Relaxed crystal structures

Y2CuO4 (Cmce), relaxed in r2SCAN+rVV10:
{"group": "Cmce", "cell": {"a": 11.704, "b": 5.439, "c": 5.436}, "sites": [["Y", "8d", 0.3471, 0, 0], ["Cu", "4a", 0, 0, 0], ["O", "8f", 0, 0.2917, 0.2089], ["O", "8e", 0.25, 0.242, 0.25]]}

CuFeO2 (Pna21), relaxed in r2SCAN+rVV10:
{"group": "Pna2_1", "cell": {"a": 5.393, "b": 6.255, "c": 5.402}, "sites": [["Fe", "4a", 0.0859, 0.1196, 0], ["Cu", "4a", 0.4313, 0.15, 0.5334], ["O", "4a", 0.0796, 0.1104, 0.3469], ["O", "4a", 0.4167, 0.1301, 0.8945]]}

NaCuFe2O4 (P21), relaxed in r2SCAN+rVV10:
{"group": "P2_1", "cell": {"a": 5.628, "b": 5.516, "c": 7.081, "beta": 89.15}, "sites": [["Fe", "2a", 0.0559, 0, 0.1226], ["Fe", "2a", 0.5829, -0.0041, 0.3822], ["Na", "2a", 0.9242, 0.4902, 0.369], ["Cu", "2a", 0.4947, 0.6889, 0.0045], ["O", "2a", 0.0285, 0.3272, 0.0857], ["O", "2a", 0.562, 0.3183, 0.434], ["O", "2a", 0.3979, 0.9437, 0.1534], ["O", "2a", 0.8978, 0.9087, 0.342]]}

Sr2CuFeO4 (P4/mmm), relaxed in r2SCAN+rVV10:
{"group": "P4/mmm", "cell": {"a": 3.838, "c": 7.899}, "sites": [["Sr", "2g", 0, 0, 0.2782], ["Cu", "1c", 0.5, 0.5, 0], ["Fe", "1d", 0.5, 0.5, 0.5], ["O", "2e", 0, 0.5, 0.5], ["O", "2h", 0.5, 0.5, 0.2262]]}

Ca2CuFeO4 (Imma), relaxed in r2SCAN+rVV10:
{"group": "Imma", "cell": {"a": 5.283, "b": 15.507, "c": 5.369}, "sites": [["Fe", "4a", 0, 0, 0], ["Cu", "4e", 0, 0.25, -0.0302], ["Ca", "8h", 0, 0.105, 0.5143], ["O", "8g", 0.25, 0.01, 0.25], ["O", "8h", 0, 0.1351, -0.0454]]}

La4Cu2Fe2O11 (Pm), relaxed in r2SCAN+rVV10:
{"group": "Pm", "cell": {"a": 5.505, "b": 7.756, "c": 5.492, "beta": 90.18}, "sites": [["La", "1a", 0.029, 0, 0.993], ["La", "1a", 0.5111, 0, 0.5041], ["La", "1b", 0.9606, 0.5, 0.0101], ["La", "1b", 0.4613, 0.5, 0.496], ["Fe", "2c", -0.0119, 0.2547, 0.4992], ["Cu", "2c", 0.4918, 0.2545, 0.0001], ["O", "1a", 0.4517, 0, 0.0933], ["O", "1a", 0.9856, 0, 0.4337], ["O", "1b", -0.0047, 0.5, 0.5734], ["O", "2c", 0.2733, 0.2279, 0.72], ["O", "2c", 0.7145, 0.2996, 0.2701], ["O", "2c", 0.7661, 0.2224, 0.7772], ["O", "2c", 0.2182, 0.305, 0.2223]]}

La2CuSnO6 (P21/c), relaxed in r2SCAN+rVV10:
{"group": "P2_1/c", "cell": {"a": 8.48, "b": 5.508, "c": 5.556, "beta": 90.57}, "sites": [["Cu", "2c", 0, 0.5, 0], ["Sn", "2d", 0.5, 0.5, 0], ["La", "4e", 0.2198, 0.9877, 0.036], ["O", "4e", 0.2709, 0.1015, 0.468], ["O", "4e", 0.0298, 0.7211, 0.2797], ["O", "4e", 0.4275, 0.7091, 0.2871]]}

K3CuFe2O5 (P1), relaxed in r2SCAN+rVV10:
{"group": "P1", "cell": {"a": 5.666, "b": 5.718, "c": 6.803, "alpha": 71.61, "beta": 66.66, "gamma": 64.28}, "sites": [["K", "1a", 0, 0, 0], ["K", "1a", 0.1799, 0.6787, 0.6398], ["K", "1a", 0.6046, 0.0989, 0.4783], ["Cu", "1a", 0.7625, 0.4593, 0.6684], ["Fe", "1a", 0.1693, 0.3143, 0.2469], ["Fe", "1a", 0.571, 0.6894, 0.0764], ["O", "1a", 0.0007, 0.1821, 0.5405], ["O", "1a", 0.3061, 0.546, 0.2659], ["O", "1a", 0.4629, 0.0162, 0.1496], ["O", "1a", 0.5364, 0.7373, 0.8], ["O", "1a", 0.9279, 0.4756, 0.0811]]}

La2CuZrO6 (P21/c), relaxed in r2SCAN+rVV10:
{"group": "P2_1/c", "cell": {"a": 8.531, "b": 5.529, "c": 5.623, "beta": 90.03}, "sites": [["Cu", "2c", 0, 0.5, 0], ["Zr", "2d", 0.5, 0.5, 0], ["La", "4e", 0.2178, 0.9869, 0.0423], ["O", "4e", 0.2695, 0.1101, 0.4607], ["O", "4e", 0.0329, 0.7183, 0.2837], ["O", "4e", 0.4268, 0.7039, 0.2935]]}

Ac2CuSnO6 (P21/c), relaxed in r2SCAN+rVV10:
{"group": "P2_1/c", "cell": {"a": 8.581, "b": 5.626, "c": 5.563, "beta": 91.18}, "sites": [["Cu", "2c", 0, 0.5, 0], ["Sn", "2d", 0.5, 0.5, 0], ["Ac", "4e", 0.221, 0.9953, 0.0105], ["O", "4e", 0.2679, 0.0715, 0.482], ["O", "4e", 0.0185, 0.7504, 0.2503], ["O", "4e", 0.4482, 0.7036, 0.2951]]}

La2CuTcO6 (P21/c), relaxed in r2SCAN+rVV10:
{"group": "P2_1/c", "cell": {"a": 8.364, "b": 5.464, "c": 5.454, "beta": 90.14}, "sites": [["Cu", "2c", 0, 0.5, 0], ["Tc", "2d", 0.5, 0.5, 0], ["La", "4e", 0.2261, 0.9897, 0.0322], ["O", "4e", 0.2698, 0.0897, 0.4817], ["O", "4e", 0.0316, 0.717, 0.2828], ["O", "4e", 0.4396, 0.718, 0.2813]]}

Ac2CuTcO6 (P21/c), relaxed in r2SCAN+rVV10:
{"group": "P2_1/c", "cell": {"a": 8.481, "b": 5.536, "c": 5.477, "beta": 91.02}, "sites": [["Cu", "2c", 0, 0.5, 0], ["Tc", "2d", 0.5, 0.5, 0], ["Ac", "4e", 0.2261, 0.9984, 0.0045], ["O", "4e", 0.2663, 0.0497, 0.4912], ["O", "4e", 0.0151, 0.7593, 0.241], ["O", "4e", 0.4692, 0.702, 0.298]]}
